Relaxed point defects in MgO (Fm-3m)

Each is one defect in a periodic cell, named by the atoms that it adds and removes. Nearby atoms may have rearranged, and its site needn't be the most stable one. Unless it was free, the lattice is the bulk crystal's, which may come from another functional.

Zn in place of one Mg atom (Mg38O39Zn, charge +2), loosely relaxed in r2SCAN:
78
Lattice="-6.3065 4.2043 6.3065 -6.3065 -6.3065 4.2043 6.3065 4.2043 6.3065" pbc="T T T"
O -2.092 -2.062 2.057
Mg -2.062 0.045 2.171
O 0.024 -0.018 2.159
Mg -4.038 -4.213 4.2
O -4.249 -2.146 4.19
Mg -2.085 -2.084 4.201
Mg -4.196 0.014 4.201
O -2.111 0.001 4.212
Mg 0.007 0.005 4.231
O -4.209 2.104 4.223
Mg -2.112 2.119 4.22
O 0.006 2.11 4.223
Mg 2.107 2.119 4.218
O -4.238 -4.208 6.26
O -6.308 -2.151 6.254
Mg -4.204 -2.119 6.293
O -2.107 -2.104 6.288
Mg -6.288 -0.031 6.31
O -4.208 -0.03 6.294
Mg -2.106 0.001 6.292
O 0.008 0.007 6.301
O -6.315 2.023 6.312
Mg -4.151 2.042 6.308
O -2.095 2.102 6.307
Mg -0.016 2.089 6.311
O 2.148 2.15 6.323
Zn -6.053 3.954 6.306
Mg -2.073 4.196 6.306
O -0.035 4.19 6.319
Mg -6.345 -4.245 6.378
Mg -2.063 -2.056 8.336
Mg -0.04 -0.039 8.341
O -8.404 -2.095 8.41
Mg -6.322 -2.112 8.406
Mg -8.387 -0.017 8.412
O -6.303 -0.021 8.399
Mg -4.219 0 8.385
O -2.133 0.03 8.382
Mg -6.298 2.091 8.434
O -4.208 2.109 8.403
Mg -2.111 2.121 8.386
Mg 2.104 2.105 8.409
Mg -4.19 4.211 8.436
O -2.102 4.227 8.421
Mg -0.018 4.226 8.409
O 2.138 4.212 8.366
O -4.169 -2.098 8.455
O -0.005 2.069 8.453
O -10.429 -2.088 10.512
Mg -4.372 -2.086 10.515
O -1.662 -1.638 10.511
O -0.457 -0.433 10.51
O -8.367 0.02 10.5
Mg -6.316 0.014 10.51
O -4.249 -0.004 10.508
Mg -2.316 0.216 10.507
O -6.309 2.107 10.51
Mg -4.249 2.159 10.509
O -2.099 2.152 10.505
Mg -0.016 2.264 10.502
O -4.195 4.235 10.527
Mg -2.116 4.225 10.51
O 0.002 4.243 10.501
Mg 0.009 6.309 10.488
O -2.095 6.361 10.565
Mg -8.39 0.012 12.616
O -6.307 -0.004 12.609
Mg -4.22 0.011 12.637
O -2.133 0.029 12.638
Mg -6.295 2.091 12.587
O -4.202 2.109 12.597
Mg -2.113 2.104 12.632
Mg -4.211 4.193 12.619
O -2.101 4.168 12.625
Mg -2.088 6.15 12.62
O -6.282 2.084 14.659
Mg -4.189 2.099 14.687
O -4.239 4.201 14.76

Zn in place of one Mg atom (Mg38O39Zn, charge -2), relaxed in r2SCAN:
78
Lattice="-6.3065 4.2043 6.3065 -6.3065 -6.3065 4.2043 6.3065 4.2043 6.3065" pbc="T T T"
O -2.107 -2.106 2.098
Mg -2.076 0 2.071
O 0.001 0.001 2.337
Mg -4.229 -4.233 4.197
O -4.182 -2.082 4.192
Mg -2.104 -2.093 4.191
Mg -4.198 0.008 4.21
O -2.121 0.006 4.222
O -4.199 2.101 4.199
Mg -2.097 2.1 4.206
O 0.001 2.127 4.225
Mg 2.099 2.1 4.205
Mg 0.001 0.012 4.266
Mg -6.305 -4.235 6.271
O -4.198 -4.206 6.303
O -6.306 -2.098 6.313
Mg -4.199 -2.114 6.292
O -2.122 -2.112 6.28
Mg -6.306 -0.07 6.316
O -4.184 -0.024 6.31
Mg -2.106 -0.012 6.312
O 0.001 0.008 6.295
O -6.305 1.858 6.306
Mg -4.227 2.127 6.305
O -2.076 2.076 6.307
Mg 0.001 2.086 6.312
O 2.079 2.075 6.307
O 0.001 4.202 6.302
Mg 2.032 4.202 6.302
O 3.961 4.202 6.302
O -8.384 -2.109 8.38
Mg -6.306 -2.114 8.39
O -4.227 -2.108 8.38
Mg -2.078 -2.106 8.431
Mg -8.403 -0.008 8.404
O -6.305 -0.027 8.431
Mg -4.206 -0.007 8.404
O -2.105 0 8.404
Mg 0.002 -0.032 8.434
Mg -6.306 2.131 8.374
O -4.2 2.099 8.404
Mg -2.099 2.106 8.405
O 0 2.125 8.378
Mg 2.098 2.106 8.404
Mg -4.227 4.205 8.377
O -2.077 4.207 8.428
Mg 0.002 4.212 8.418
O 2.08 4.207 8.429
O -10.266 -2.104 10.506
Mg -8.337 -2.104 10.506
O -8.384 0.023 10.501
Mg -6.306 0.012 10.497
O -4.228 0.023 10.502
Mg -2.078 -0.028 10.503
O 0 0.241 10.502
O -6.304 2.09 10.513
Mg -4.197 2.111 10.497
O -2.119 2.123 10.499
Mg 0.003 2.168 10.492
O -4.184 4.21 10.528
Mg -2.107 4.212 10.516
O 0.001 4.197 10.496
O -2.106 6.305 10.506
Mg 0.001 6.334 10.537
Mg -6.306 2.087 12.542
Mg -8.403 -0.002 12.604
O -6.305 -0.028 12.584
Mg -4.207 -0.002 12.604
O -2.105 -0.003 12.61
O -4.185 2.092 12.586
Mg -2.107 2.09 12.599
Mg -4.199 4.191 12.618
O -2.121 4.18 12.616
Mg -2.076 6.331 12.612
O -6.306 2.097 14.472
Mg -4.228 2.098 14.738
O -4.198 4.204 14.711
Zn -6.306 2.1 16.813

Zn in place of one Mg atom (Mg38O39Zn, charge -1, atomic moments summing to 0.6 μB), loosely relaxed in r2SCAN:
78
Lattice="-6.3065 4.2043 6.3065 -6.3065 -6.3065 4.2043 6.3065 4.2043 6.3065" pbc="T T T"
O -2.108 -2.106 2.094
Mg -2.098 -0.003 2.089
O -0.002 -0.003 2.173
Mg -4.212 -4.211 4.194
O -4.201 -2.098 4.193
Mg -2.106 -2.103 4.194
Mg -4.207 0 4.198
O -2.111 -0.002 4.203
Mg -0.003 0.001 4.216
O -4.205 2.099 4.195
Mg -2.103 2.099 4.196
O -0.003 2.107 4.203
Mg 2.097 2.097 4.196
Mg -6.309 -4.214 6.292
O -4.205 -4.208 6.298
O -6.31 -2.103 6.301
Mg -4.206 -2.108 6.295
O -2.111 -2.109 6.292
Mg -6.31 -0.025 6.3
O -4.202 -0.01 6.3
Mg -2.106 -0.007 6.301
O -0.004 -0.002 6.295
O -6.308 2.014 6.298
Mg -4.211 2.104 6.299
O -2.097 2.092 6.298
Mg -0.001 2.094 6.301
O 2.094 2.092 6.298
O -8.404 -2.106 8.392
Mg -6.308 -2.109 8.397
O -4.213 -2.108 8.394
Mg -2.098 -2.107 8.406
Mg -8.41 -0.004 8.4
O -6.308 -0.011 8.407
Mg -4.207 -0.006 8.4
O -2.105 -0.003 8.4
Mg -0.002 -0.009 8.407
Mg -6.31 2.105 8.392
O -4.206 2.097 8.401
Mg -2.104 2.099 8.399
O -0.004 2.106 8.392
Mg 2.097 2.101 8.399
Mg -4.211 4.201 8.394
O -2.097 4.201 8.406
Mg -0.002 4.203 8.403
O 2.094 4.203 8.406
O -10.432 -2.105 10.502
Mg -8.388 -2.106 10.501
O -6.308 -2.107 10.502
Mg -4.229 -2.107 10.502
O -2.186 -2.106 10.503
O -8.404 0.003 10.501
Mg -6.309 -0.001 10.499
O -4.214 0.001 10.501
Mg -2.099 -0.009 10.5
O -0.002 0.082 10.501
O -6.309 2.095 10.504
Mg -4.205 2.1 10.5
O -2.11 2.104 10.499
Mg -0.002 2.122 10.499
O -4.202 4.201 10.507
Mg -2.107 4.202 10.505
O -0.004 4.2 10.498
O -2.107 6.301 10.502
Mg -0.002 6.31 10.508
Mg -8.409 -0.005 12.603
O -6.308 -0.012 12.597
Mg -4.208 -0.003 12.604
O -2.107 -0.003 12.604
Mg -6.31 2.094 12.583
O -4.202 2.096 12.598
Mg -2.106 2.096 12.6
Mg -4.207 4.198 12.606
O -2.111 4.194 12.606
Mg -2.098 6.308 12.606
O -6.308 2.099 14.627
Mg -4.212 2.099 14.712
O -4.204 4.202 14.705
Zn -6.308 2.1 16.81
